Relaxed structures from a DFT study of these cases:
- bis(ethylcyclopentadienyl)ruthenium adsorbed on TiN(111), with a full layer of NH in the places of the next N
- the reaction N-H* + Ru(EtCp)2 → N-Ru(EtCp)* + EtCpH (Ru(EtCp)2 = bis(ethylcyclopentadienyl)ruthenium) on TiN(111), with a full layer of NH in the places of the next N

They can include metastable forms and reference structures, such as a clean host or a free molecule. Learned potentials proposed many of the starting structures, and made any amorphous part.

A slab (C14H30N48O12RuTi48, net moment 0.9 μB), relaxed in r2SCAN+rVV10 with the first 48 atoms held:
153
Lattice="10.3475 0 0 -5.1737 8.9612 0 0 0 32.5" pbc="T T F"
O 1.725 0 6
O 6.898 0 6
O -0.862 1.494 6
O 4.312 1.494 6
O 1.725 2.987 6
O 6.898 2.987 6
O -0.862 4.481 6
O 4.312 4.481 6
O -3.449 5.974 6
O 1.725 5.974 6
O -0.862 7.468 6
O 4.312 7.468 6
Ti 3.449 0 6.95
Ti 8.623 0 6.95
Ti 0.862 1.494 6.95
Ti 6.036 1.494 6.95
Ti -1.725 2.987 6.95
Ti 3.449 2.987 6.95
Ti 0.862 4.481 6.95
Ti 6.036 4.481 6.95
Ti -1.725 5.974 6.95
Ti 3.449 5.974 6.95
Ti -4.312 7.468 6.95
Ti 0.862 7.468 6.95
N 0 0 8.17
N 5.174 0 8.17
N 2.587 1.494 8.17
N 7.761 1.494 8.17
N 0 2.987 8.17
N 5.174 2.987 8.17
N -2.587 4.481 8.17
N 2.587 4.481 8.17
N 0 5.974 8.17
N 5.174 5.974 8.17
N -2.587 7.468 8.17
N 2.587 7.468 8.17
Ti 1.725 0 9.389
Ti 6.898 0 9.389
Ti -0.862 1.494 9.389
Ti 4.312 1.494 9.389
Ti 1.725 2.987 9.389
Ti 6.898 2.987 9.389
Ti -0.862 4.481 9.389
Ti 4.312 4.481 9.389
Ti -3.449 5.974 9.389
Ti 1.725 5.974 9.389
Ti -0.862 7.468 9.389
Ti 4.312 7.468 9.389
N 3.453 0.006 10.611
N 8.621 0 10.609
N 0.863 1.496 10.607
N 6.034 1.497 10.614
N 3.454 2.989 10.614
N 8.614 2.989 10.608
N 0.863 4.481 10.609
N 6.035 4.478 10.615
N -1.726 5.975 10.608
N 3.453 5.969 10.613
N -4.309 7.466 10.608
N 0.863 7.469 10.609
Ti 0.007 0 11.826
Ti 2.58 1.504 11.826
Ti 7.754 1.494 11.832
Ti -0.015 2.988 11.807
Ti -2.588 4.487 11.837
Ti 2.584 4.473 11.832
Ti 0 5.976 11.834
Ti 5.18 5.982 11.832
Ti -2.58 7.48 11.817
Ti 2.59 7.458 11.821
Ti 0.008 8.958 11.829
Ti 5.172 2.988 11.855
N -0.853 1.497 13.031
N 1.739 2.985 13.045
N -0.86 4.48 13.041
N 1.725 5.979 13.047
N -0.862 7.469 13.045
N 4.311 7.465 13.042
N -3.447 8.96 13.04
N 6.887 0.014 13.052
N 4.316 1.503 13.06
N 6.891 2.987 13.064
N 4.311 4.472 13.065
N 6.891 5.964 13.051
Ti 3.449 0 14.254
Ti 0.869 1.498 14.276
Ti -1.714 2.994 14.259
Ti 0.852 4.484 14.264
Ti -1.728 5.985 14.278
Ti 3.444 5.973 14.279
Ti -4.31 7.465 14.282
Ti 0.859 7.474 14.294
Ti 3.461 8.952 14.254
Ti 6.042 1.52 14.377
Ti 3.512 2.982 14.402
Ti 6.026 4.438 14.365
N -0.001 0.005 15.335
N 2.569 1.476 15.344
N 7.799 1.483 15.309
N 0.001 2.985 15.342
N -2.569 4.492 15.347
N 2.563 4.488 15.33
N -0.002 5.974 15.345
N 5.173 5.989 15.336
N -2.588 7.47 15.347
N 2.593 7.468 15.347
N 5.171 2.987 15.439
N -0.002 8.945 15.351
H 0.014 0.036 16.349
H 7.96 1.463 16.31
H 2.503 4.414 16.336
H 5.163 5.943 16.347
H 5.041 0.082 16.356
H 2.687 1.489 16.356
H -0.006 2.938 16.356
H -2.582 4.523 16.362
H -0.013 5.966 16.36
H -2.563 7.529 16.36
H 2.563 7.547 16.36
H 6.584 0.914 17.372
H 4.368 1.578 17.434
H 8.26 3.066 17.418
H 3.455 5.689 17.491
Ru 5.044 3.006 17.6
H 6.672 6.169 17.745
H 4.677 7.709 17.981
H -0.048 4.044 18.138
C 6.687 1.626 18.187
C 7.871 2.492 18.245
C 3.888 4.962 18.163
H 2.246 3.442 18.362
C 3.25 3.76 18.604
C 6.113 6.233 18.687
H -4.194 8.408 18.655
C 5.148 5.09 18.805
C 5.427 7.599 18.769
H -1.235 5.119 18.864
C -0.402 4.448 19.091
C 6.599 1.056 19.531
C 8.378 2.498 19.519
C 4.136 3.121 19.533
H 0.409 5.038 19.52
H -3.49 6.139 19.482
C 5.316 3.927 19.603
H 4.915 7.729 19.723
H 5.859 0.327 19.833
C -0.842 3.338 20.039
H 3.94 2.23 20.107
H 6.19 3.695 20.191
C 7.59 1.578 20.311
H 0.018 2.697 20.275
H -1.136 3.78 20.998
H 7.761 1.365 21.36

A slab (C7H20N48O12RuTi48), relaxed in r2SCAN+rVV10 with the first 48 atoms held:
136
Lattice="10.3475 0 0 -5.1737 8.9612 0 0 0 32.5" pbc="T T F"
O 1.725 0 6
O 6.898 0 6
O -0.862 1.494 6
O 4.312 1.494 6
O 1.725 2.987 6
O 6.898 2.987 6
O -0.862 4.481 6
O 4.312 4.481 6
O -3.449 5.974 6
O 1.725 5.974 6
O -0.862 7.468 6
O 4.312 7.468 6
Ti 3.449 0 6.95
Ti 8.623 0 6.95
Ti 0.862 1.494 6.95
Ti 6.036 1.494 6.95
Ti -1.725 2.987 6.95
Ti 3.449 2.987 6.95
Ti 0.862 4.481 6.95
Ti 6.036 4.481 6.95
Ti -1.725 5.974 6.95
Ti 3.449 5.974 6.95
Ti -4.312 7.468 6.95
Ti 0.862 7.468 6.95
N 0 0 8.17
N 5.174 0 8.17
N 2.587 1.494 8.17
N 7.761 1.494 8.17
N 0 2.987 8.17
N 5.174 2.987 8.17
N -2.587 4.481 8.17
N 2.587 4.481 8.17
N 0 5.974 8.17
N 5.174 5.974 8.17
N -2.587 7.468 8.17
N 2.587 7.468 8.17
Ti 1.725 0 9.389
Ti 6.898 0 9.389
Ti -0.862 1.494 9.389
Ti 4.312 1.494 9.389
Ti 1.725 2.987 9.389
Ti 6.898 2.987 9.389
Ti -0.862 4.481 9.389
Ti 4.312 4.481 9.389
Ti -3.449 5.974 9.389
Ti 1.725 5.974 9.389
Ti -0.862 7.468 9.389
Ti 4.312 7.468 9.389
N 3.453 0.006 10.61
N 0.86 1.491 10.607
N 6.035 1.496 10.615
N 3.448 2.985 10.617
N 8.615 2.987 10.611
N 0.864 4.479 10.609
N 6.038 4.481 10.617
N -1.722 5.975 10.606
N 3.455 5.967 10.613
N -4.311 7.466 10.61
N 0.866 7.47 10.609
N 3.446 8.959 10.61
Ti 2.567 1.478 11.837
Ti 7.762 1.484 11.831
Ti -0.007 2.98 11.812
Ti 5.171 2.994 11.846
Ti -2.563 4.49 11.838
Ti 2.588 4.483 11.842
Ti 0.006 5.981 11.831
Ti 5.171 5.976 11.846
Ti -2.575 7.471 11.813
Ti 2.594 7.457 11.823
Ti 0.008 8.955 11.828
Ti 5.164 8.959 11.838
N 4.306 1.495 13.048
N 1.741 2.98 13.045
N -0.846 4.478 13.048
N 1.735 5.983 13.048
N 6.896 5.956 13.047
N -0.864 7.467 13.046
N -3.455 8.946 13.047
N 6.89 0.017 13.055
N -0.864 1.494 13.05
N 6.9 2.992 13.05
N 4.307 4.488 13.079
N 4.298 7.465 13.055
Ti 0.829 4.473 14.217
Ti -4.284 7.493 14.221
Ti 3.45 -0.001 14.269
Ti 0.857 1.498 14.272
Ti -1.723 2.983 14.274
Ti 3.459 2.981 14.341
Ti 6.039 4.464 14.344
Ti -1.721 5.982 14.275
Ti 3.441 5.996 14.296
Ti 0.863 7.463 14.27
Ti 3.452 8.953 14.291
Ti 5.998 1.556 14.365
N 5.186 2.963 15.329
N 5.18 8.947 15.349
N 2.572 1.481 15.357
N 7.77 1.493 15.358
N 0.01 2.992 15.352
N -2.567 4.487 15.356
N 2.628 4.486 15.447
N 0.014 5.965 15.351
N -2.593 7.463 15.355
N 2.58 7.47 15.371
N -0.006 8.951 15.352
N 5.153 5.928 15.457
H 1.958 4.537 16.211
H 5.462 6.538 16.209
H 0.052 0.063 16.359
H 2.587 1.48 16.371
H 7.769 1.502 16.373
H -0.035 2.991 16.367
H -2.584 4.49 16.37
H -0.041 5.972 16.365
H 2.512 7.447 16.383
H -2.551 7.51 16.368
H -0.014 8.923 16.366
Ru 4.406 4.283 16.689
H 4.129 7.704 17.688
H 5.002 1.875 18.072
H 6.405 6.664 18.151
C 4.755 2.905 18.282
H 2.515 2.878 18.372
C 3.438 3.439 18.408
H 6.771 3.897 18.395
C 5.694 3.981 18.41
C 3.559 4.859 18.624
C 4.948 5.191 18.611
C 4.582 7.702 18.682
H 2.743 5.551 18.768
C 5.555 6.541 18.835
H 5.092 8.657 18.825
H 3.78 7.644 19.42
H 5.987 6.556 19.843

A slab (C14H30N48O12RuTi48), relaxed in r2SCAN+rVV10 with the first 48 atoms held:
153
Lattice="10.3475 0 0 -5.1737 8.9612 0 0 0 32.5" pbc="T T F"
O 1.725 0 6
O 6.898 0 6
O -0.862 1.494 6
O 4.311 1.494 6
O 1.725 2.987 6
O 6.898 2.987 6
O -0.862 4.481 6
O 4.311 4.481 6
O -3.449 5.974 6
O 1.725 5.974 6
O -0.862 7.468 6
O 4.312 7.468 6
Ti 3.449 0 6.95
Ti 8.623 0 6.95
Ti 0.862 1.494 6.95
Ti 6.036 1.494 6.95
Ti -1.725 2.987 6.95
Ti 3.449 2.987 6.95
Ti 0.862 4.481 6.95
Ti 6.036 4.481 6.95
Ti -1.725 5.974 6.95
Ti 3.449 5.974 6.95
Ti -4.311 7.468 6.95
Ti 0.862 7.468 6.95
N 0 0 8.17
N 5.174 0 8.17
N 2.587 1.494 8.17
N 7.761 1.494 8.17
N 0 2.987 8.17
N 5.174 2.987 8.17
N -2.587 4.481 8.17
N 2.587 4.481 8.17
N 0 5.974 8.17
N 5.174 5.974 8.17
N -2.587 7.468 8.17
N 2.587 7.468 8.17
Ti 1.725 0 9.389
Ti 6.898 0 9.389
Ti -0.862 1.494 9.389
Ti 4.311 1.494 9.389
Ti 1.725 2.987 9.389
Ti 6.898 2.987 9.389
Ti -0.862 4.481 9.389
Ti 4.311 4.481 9.389
Ti -3.449 5.974 9.389
Ti 1.725 5.974 9.389
Ti -0.862 7.468 9.389
Ti 4.312 7.468 9.389
N 3.447 0.001 10.61
N 8.624 0 10.611
N 0.862 1.494 10.613
N 6.036 1.494 10.608
N -1.723 2.987 10.611
N 3.448 2.988 10.611
N 0.863 4.48 10.612
N 6.036 4.481 10.61
N -1.724 5.974 10.609
N 3.45 5.975 10.611
N -4.312 7.469 10.612
N 0.863 7.467 10.61
Ti 0 0.001 11.843
Ti 5.173 0.002 11.826
Ti 2.587 1.495 11.838
Ti 7.76 1.497 11.832
Ti 0.001 2.986 11.841
Ti 5.175 2.986 11.828
Ti -2.586 4.484 11.83
Ti 2.588 4.483 11.837
Ti 0 5.976 11.832
Ti 5.173 5.974 11.835
Ti -2.583 7.466 11.832
Ti 2.587 7.464 11.834
N 6.896 0 13.043
N 4.311 1.494 13.048
N 6.899 2.987 13.046
N -3.446 5.973 13.048
N -0.863 7.467 13.049
N 1.724 0.001 13.055
N -0.861 1.494 13.059
N 1.724 2.985 13.057
N -0.863 4.481 13.051
N 4.31 4.483 13.052
N 1.727 5.975 13.054
N 4.31 7.464 13.055
Ti 8.626 0.006 14.281
Ti 0.865 1.496 14.312
Ti 6.026 1.491 14.272
Ti 3.449 2.995 14.283
Ti 8.621 2.981 14.287
Ti 0.869 4.488 14.283
Ti 6.038 4.473 14.27
Ti -1.724 5.964 14.289
Ti 3.453 5.989 14.305
Ti -4.304 7.466 14.281
Ti 0.857 7.47 14.274
Ti -1.726 8.958 14.28
N 7.752 1.491 15.349
N 5.174 0 15.356
N 2.592 1.494 15.356
N 0.001 2.993 15.358
N 5.175 2.986 15.355
N 2.59 4.485 15.361
N 7.759 4.477 15.357
N -0.001 5.974 15.357
N 5.181 5.972 15.353
N -2.585 7.464 15.356
N 2.581 7.478 15.354
N -5.171 8.956 15.357
H 5.169 0.001 16.372
H 2.632 1.51 16.368
H 7.648 1.477 16.357
H 5.17 2.978 16.37
H -0.013 3.073 16.369
H 2.612 4.5 16.375
H 7.756 4.452 16.371
H 5.291 5.89 16.356
H 0.008 5.979 16.372
H -2.54 7.468 16.37
H 2.494 7.601 16.357
H 5.151 8.836 16.366
H 9.439 1.424 17.312
H 3.845 6.685 17.406
H 1.639 3.148 17.925
H -3.831 6.941 18.042
H 1.651 0.637 18.055
H 6.046 4.481 18.129
C 9.346 1.43 18.388
H 3.207 2.56 18.487
C 3.781 6.747 18.482
H 7.14 1.686 18.711
C 2.146 2.629 18.743
H -2.643 4.806 18.657
H 1.58 6.951 18.847
C 6.651 4.963 18.903
C 1.535 1.241 18.963
C 6.318 6.454 19.004
C 8.13 1.569 19.127
C 2.582 6.887 19.245
C 0.084 1.315 19.315
C 4.892 6.69 19.383
H 2.054 3.247 19.639
Ru 3.878 8.609 19.625
H -3.373 6.931 19.737
H 2.076 0.719 19.757
H 6.451 4.453 19.847
C 8.457 1.547 20.517
C -0.475 1.392 20.632
C 2.942 6.914 20.627
C 4.364 6.79 20.711
H 7.759 1.635 21.336
H 2.262 7.006 21.459
H 0.087 1.345 21.554
H 4.946 6.77 21.621
